Relaxed structures from a DFT study of V on Ti's site at the coherent twin boundary through the cations on (111) in TiN (Fm-3m)

They can include metastable forms and reference structures, such as a clean host or a free molecule. Learned potentials proposed many of the starting structures, and made any amorphous part.

A guest at one site (N126Ti125V, net moment 1.3 μB), relaxed in r2SCAN:
252
Lattice="8.9782 0 0 -4.4891 7.7754 0 0 0 34.3876" pbc="T T T"
V 1.496 0.864 1.14
Ti 5.985 3.456 1.149
Ti 1.496 6.048 1.146
Ti 4.476 0.864 1.155
Ti 7.495 0.864 1.155
Ti 0.007 3.444 1.155
Ti 2.986 3.444 1.155
Ti -1.503 6.059 1.155
Ti 4.496 6.059 1.155
N -0.002 1.729 2.371
N 2.994 1.729 2.371
N 5.985 1.725 2.364
N -1.494 4.321 2.364
N 1.496 4.319 2.367
N 4.487 4.321 2.364
N -2.993 6.909 2.371
N -0.001 6.912 2.367
N 2.993 6.912 2.367
Ti 0.007 0.004 3.572
Ti 2.985 0.004 3.572
Ti 1.496 2.583 3.572
Ti 4.507 2.602 3.594
Ti 7.464 2.602 3.594
Ti 0.003 5.185 3.579
Ti 2.99 5.185 3.579
Ti 5.985 5.163 3.594
Ti 1.496 7.772 3.579
N 1.496 0.864 4.819
N 4.485 0.862 4.817
N 7.485 0.862 4.817
N 0.004 3.454 4.817
N 2.989 3.454 4.817
N 5.985 3.456 4.825
N 1.496 6.048 4.821
N -1.496 6.052 4.817
N 4.489 6.052 4.817
Ti 0.003 1.726 6.04
Ti 2.99 1.726 6.04
Ti 5.985 1.735 6.033
Ti -1.503 4.316 6.033
Ti 1.496 4.323 6.043
Ti 4.495 4.316 6.033
Ti -2.993 6.915 6.04
Ti 0.003 6.91 6.043
Ti 2.99 6.91 6.043
N 0 0 7.229
N 2.993 0 7.229
N 5.985 0.002 7.228
N -1.495 2.591 7.229
N 1.496 2.592 7.229
N 4.488 2.591 7.229
N -2.993 5.185 7.229
N -0.001 5.183 7.228
N 2.994 5.183 7.228
Ti 1.496 0.864 8.524
Ti 4.489 0.864 8.523
Ti 7.482 0.864 8.523
Ti 0 3.456 8.523
Ti 2.993 3.456 8.523
Ti 5.985 3.456 8.529
Ti -1.496 6.047 8.523
Ti 1.496 6.048 8.525
Ti 4.489 6.047 8.523
N -0.001 0 9.818
N 2.993 0 9.818
N 5.985 -0.001 9.818
N -1.496 2.591 9.817
N 1.496 2.593 9.818
N 4.488 2.591 9.817
N -2.993 5.184 9.817
N 0 5.184 9.818
N 2.992 5.184 9.818
Ti -0.001 1.728 11.005
Ti 2.993 1.728 11.005
Ti 5.985 1.728 11.005
Ti -1.496 4.32 11.005
Ti 1.496 4.319 11.007
Ti 4.489 4.32 11.005
Ti -2.993 6.911 11.005
Ti 0 6.912 11.007
Ti 2.993 6.912 11.007
N 1.496 0.864 12.226
N 4.489 0.864 12.227
N 7.482 0.864 12.227
N 0 3.456 12.227
N 2.993 3.456 12.227
N 5.985 3.456 12.227
N -1.497 6.047 12.227
N 1.496 6.048 12.226
N 4.489 6.047 12.227
Ti 0 0 13.465
Ti 2.992 0 13.465
Ti 5.985 0 13.466
Ti -1.496 2.592 13.466
Ti 1.496 2.591 13.465
Ti 4.489 2.592 13.466
Ti -2.993 5.184 13.466
Ti 0 5.184 13.466
Ti 2.992 5.184 13.466
N 0 1.728 14.679
N 2.993 1.728 14.679
N 5.985 1.728 14.679
N -1.497 4.32 14.679
N 1.496 4.32 14.68
N 4.489 4.32 14.679
N -2.993 6.912 14.679
N 0 6.912 14.68
N 2.993 6.912 14.68
Ti 1.496 0.864 15.895
Ti 4.489 0.864 15.896
Ti 7.482 0.864 15.896
Ti 0 3.456 15.896
Ti 2.993 3.456 15.896
Ti 5.985 3.456 15.896
Ti -1.496 6.047 15.896
Ti 1.496 6.048 15.896
Ti 4.489 6.047 15.896
N 0 0 17.121
N 2.993 0 17.121
N 5.985 0 17.121
N -1.496 2.592 17.121
N 1.496 2.592 17.121
N 4.489 2.592 17.121
N -2.993 5.184 17.121
N 0 5.184 17.121
N 2.993 5.184 17.121
Ti 0 1.728 18.346
Ti 2.993 1.728 18.346
Ti 5.985 1.728 18.346
Ti -1.496 4.32 18.346
Ti 1.496 4.32 18.346
Ti 4.489 4.32 18.346
Ti -2.993 6.911 18.346
Ti 0 6.911 18.346
Ti 2.993 6.911 18.346
N 1.496 0.864 19.563
N 4.489 0.864 19.563
N 7.482 0.864 19.563
N 0 3.456 19.563
N 2.993 3.456 19.563
N 5.985 3.456 19.563
N -1.496 6.048 19.563
N 1.496 6.048 19.563
N 4.489 6.048 19.563
Ti 0 0 20.777
Ti 2.993 0 20.777
Ti 5.985 0 20.777
Ti -1.496 2.592 20.777
Ti 1.496 2.592 20.777
Ti 4.489 2.592 20.777
Ti -2.993 5.184 20.777
Ti 0 5.184 20.777
Ti 2.993 5.184 20.777
N 0 1.728 22.016
N 2.993 1.728 22.016
N 5.985 1.728 22.015
N -1.496 4.32 22.015
N 1.496 4.32 22.016
N 4.489 4.32 22.015
N -2.993 6.912 22.016
N 0 6.911 22.016
N 2.993 6.911 22.016
Ti 1.496 0.864 23.235
Ti 4.489 0.864 23.236
Ti 7.482 0.864 23.236
Ti 0 3.456 23.236
Ti 2.993 3.456 23.236
Ti 5.985 3.456 23.235
Ti -1.496 6.047 23.236
Ti 1.496 6.048 23.235
Ti 4.489 6.047 23.236
N 0 0 24.425
N 2.993 0 24.425
N 5.985 0 24.425
N -1.496 2.592 24.425
N 1.496 2.592 24.425
N 4.489 2.592 24.425
N -2.993 5.184 24.425
N 0 5.184 24.425
N 2.992 5.184 24.425
Ti 0 1.728 25.719
Ti 2.993 1.728 25.719
Ti 5.985 1.728 25.72
Ti -1.496 4.32 25.72
Ti 1.496 4.32 25.719
Ti 4.489 4.32 25.72
Ti -2.993 6.912 25.719
Ti 0 6.911 25.719
Ti 2.993 6.911 25.719
N 0 0 27.014
N 2.993 0 27.014
N 5.985 0 27.014
N -1.497 2.592 27.013
N 1.496 2.592 27.014
N 4.489 2.592 27.013
N -2.993 5.183 27.013
N 0 5.183 27.014
N 2.993 5.183 27.014
Ti 1.496 0.864 28.204
Ti 4.488 0.866 28.202
Ti 7.483 0.866 28.202
Ti -0.001 3.454 28.202
Ti 2.994 3.454 28.202
Ti 5.985 3.456 28.205
Ti -1.498 6.047 28.202
Ti 1.496 6.048 28.196
Ti 4.491 6.047 28.202
N 0 1.728 29.423
N 2.993 1.728 29.423
N 5.985 1.726 29.423
N -1.495 4.32 29.423
N 1.496 4.32 29.422
N 4.488 4.32 29.423
N -2.993 6.911 29.423
N 0 6.911 29.422
N 2.992 6.911 29.422
Ti 0.003 0.001 30.662
Ti 2.99 0.001 30.662
Ti 5.985 0.001 30.662
Ti -1.498 2.593 30.66
Ti 1.496 2.589 30.662
Ti 4.49 2.593 30.66
Ti -2.993 5.182 30.66
Ti 0 5.183 30.662
Ti 2.993 5.183 30.662
N 1.496 0.864 31.878
N 4.487 0.865 31.877
N 7.484 0.865 31.877
N 0.001 3.453 31.877
N 2.992 3.453 31.877
N 5.985 3.456 31.876
N -1.498 6.049 31.877
N 1.496 6.048 31.872
N 4.491 6.049 31.877
Ti 0.004 1.726 33.1
Ti 2.989 1.726 33.1
Ti 5.985 1.727 33.093
Ti -1.495 4.32 33.093
Ti 1.496 4.33 33.079
Ti 4.488 4.32 33.093
Ti -2.993 6.916 33.1
Ti 0.009 6.906 33.079
Ti 2.983 6.906 33.079
N 5.985 0.002 34.318
N -1.495 2.591 34.317
N 1.496 2.597 34.311
N 4.488 2.591 34.317
N -2.993 5.185 34.317
N -0.002 5.183 34.318
N 2.995 5.183 34.318
N -1.492 7.773 34.311
N 4.484 7.773 34.311
